Relaxed structures: Pnma MgB4(100) on R-3m Bi2Te3(0001)

1 cell of MgB4(100) on 2 of Bi2Te3(0001), with [010] along [1-210]; the film is strained by +2.9% and +0.4% in the plane and −2.2% along its normal. The learned potential PET-MAD placed the film on the substrate, for up to three pairs of terminations. DFT then relaxed up to 6 Å on each side of the interface, with the rest of the substrate held and the rest of the film rigid, and the same atoms of each slab alone.

The interface (64 B, 12 Bi, 16 Mg and 18 Te atoms), relaxed in r2SCAN+rVV10:
110
Lattice="4.3932 0 0 0 7.6092 0 0 0 64" pbc="T T F"
Te 0.007 0.005 6.531
Te 2.204 3.81 6.531
Bi 2.203 1.273 8.239
Bi 0.007 5.078 8.239
Te 0.003 2.54 10.303
Te 2.2 6.345 10.303
Bi 0 0 12.339
Bi 2.197 3.805 12.339
Te 2.197 1.268 14.058
Te 0 5.073 14.058
Te 0 2.536 17.07
Te 2.197 6.341 17.07
Bi 0 0 18.79
Bi 2.197 3.805 18.79
Te 2.197 1.268 20.828
Te 0 5.073 20.828
Bi 0 2.536 22.866
Bi 2.197 6.341 22.866
Te 0 0 24.585
Te 2.197 3.805 24.585
Te 2.197 1.268 27.598
Te 0 5.073 27.598
Bi 0 2.536 29.317
Bi 2.197 6.341 29.317
Te 0 0.032 31.348
Te 2.196 3.806 31.38
Bi 0.001 5.047 33.343
Bi 2.198 1.254 33.401
Te 0.002 2.592 35.081
Te 2.197 6.305 35.182
Mg 0.013 6.319 37.691
B 0.014 2.364 37.812
B 0.81 0.909 37.932
B 3.609 0.909 37.934
B 2.209 0.141 38.336
Mg 2.209 2.747 38.305
B 0.011 4.027 38.38
B 1.367 4.77 39.13
B 3.048 4.771 39.13
B 2.208 6.366 39.378
Mg 0.016 0.567 40.233
B 0.011 4.233 40.19
B 0.855 5.841 40.462
B 3.561 5.842 40.462
B 0.011 2.749 41.053
B 2.208 6.581 41.205
B 1.367 2.033 41.791
B 3.049 2.033 41.791
Mg 2.207 4.231 41.91
B 2.208 0.448 42.134
B 0.011 2.61 42.808
Mg 0.01 6.338 42.788
B 0.854 1.017 43.197
B 3.561 1.018 43.199
B 0.012 4.116 43.68
B 2.207 0.313 43.967
B 1.366 4.82 44.45
B 3.05 4.818 44.45
B 2.209 6.414 44.84
Mg 2.209 2.531 44.866
Mg 0.009 0.49 45.457
B 0.011 4.217 45.48
B 0.852 5.813 45.869
B 3.562 5.81 45.868
B 0.011 2.711 46.356
B 2.208 6.516 46.639
B 1.365 2.008 47.125
B 3.048 2.01 47.126
B 2.207 0.414 47.515
Mg 2.203 4.297 47.534
Mg 0.01 6.338 48.137
B 0.011 2.61 48.157
B 0.854 1.017 48.546
B 3.561 1.018 48.548
B 0.012 4.116 49.029
B 2.207 0.313 49.316
B 1.366 4.82 49.799
B 3.05 4.818 49.8
Mg 2.209 2.531 50.215
B 2.209 6.414 50.189
Mg 0.009 0.49 50.806
B 0.011 4.217 50.83
B 0.852 5.813 51.218
B 3.562 5.81 51.217
B 0.011 2.711 51.706
B 2.208 6.516 51.989
B 1.365 2.008 52.474
B 3.048 2.01 52.475
B 2.207 0.414 52.864
Mg 2.203 4.297 52.883
B 0.011 2.61 53.506
Mg 0.01 6.338 53.487
B 0.847 0.999 53.904
B 3.569 0.999 53.907
B 0.008 4.079 54.439
B 2.207 0.279 54.613
B 1.363 4.811 55.176
B 3.049 4.811 55.177
Mg 2.211 2.483 55.398
B 2.206 6.398 55.435
B 0.01 4.318 56.281
B 0.845 5.899 56.526
B 3.567 5.898 56.527
Mg 0.01 0.501 56.568
B 0.009 2.907 57.288
B 2.207 6.629 57.26
B 2.203 0.668 57.693
B 1.395 2.087 57.669
B 3.017 2.084 57.666
Mg 2.206 4.275 57.693

The strained slab of Pnma MgB4(100) alone (64 B and 16 Mg atoms), relaxed in r2SCAN+rVV10:
80
Lattice="4.3932 0 0 0 7.6092 0 0 0 33.6" pbc="T T F"
B 0.811 0.947 6.823
B 3.602 0.948 6.821
B 0.01 2.383 6.85
Mg 0.009 6.38 6.853
B 2.207 0.163 7.225
Mg 2.206 2.76 7.346
B 0.009 4.048 7.362
B 1.37 4.807 8.11
B 3.042 4.807 8.11
B 2.206 6.422 8.335
Mg 0.008 0.662 9.2
B 0.01 4.29 9.164
B 0.854 5.905 9.427
B 3.558 5.905 9.427
B 0.009 2.813 10.03
B 2.206 6.646 10.167
B 1.366 2.096 10.753
B 3.046 2.096 10.753
Mg 2.204 4.296 10.947
B 2.207 0.512 11.106
B 0.01 2.673 11.779
Mg 0.008 6.401 11.759
B 0.852 1.08 12.168
B 3.56 1.081 12.17
B 0.01 4.179 12.651
B 2.205 0.376 12.938
B 1.364 4.883 13.421
B 3.049 4.881 13.422
Mg 2.207 2.594 13.837
B 2.207 6.477 13.811
Mg 0.008 0.553 14.428
B 0.01 4.28 14.451
B 0.85 5.876 14.84
B 3.56 5.873 14.839
B 0.009 2.774 15.327
B 2.206 6.579 15.61
B 1.363 2.071 16.096
B 3.047 2.073 16.097
B 2.205 0.477 16.486
Mg 2.201 4.361 16.505
B 0.01 2.673 17.128
Mg 0.008 6.401 17.108
B 0.852 1.08 17.517
B 3.56 1.081 17.519
B 0.01 4.179 18
B 2.205 0.376 18.288
B 1.364 4.883 18.77
B 3.049 4.881 18.771
Mg 2.207 2.594 19.186
B 2.207 6.477 19.16
Mg 0.008 0.553 19.777
B 0.01 4.28 19.801
B 0.85 5.876 20.19
B 3.56 5.873 20.188
B 0.009 2.774 20.677
B 2.206 6.579 20.96
B 1.363 2.071 21.445
B 3.047 2.073 21.446
B 2.205 0.477 21.835
Mg 2.201 4.361 21.854
B 0.01 2.673 22.477
Mg 0.008 6.401 22.458
B 0.845 1.062 22.875
B 3.568 1.062 22.878
B 0.007 4.142 23.41
B 2.205 0.342 23.584
B 1.361 4.874 24.148
B 3.047 4.874 24.148
Mg 2.209 2.546 24.369
B 2.204 6.461 24.406
B 0.008 4.381 25.252
Mg 0.008 0.564 25.539
B 0.843 5.962 25.497
B 3.565 5.961 25.498
B 2.205 6.692 26.231
B 0.008 2.97 26.259
B 3.015 2.147 26.637
B 1.393 2.15 26.64
B 2.201 0.731 26.664
Mg 2.204 4.338 26.664
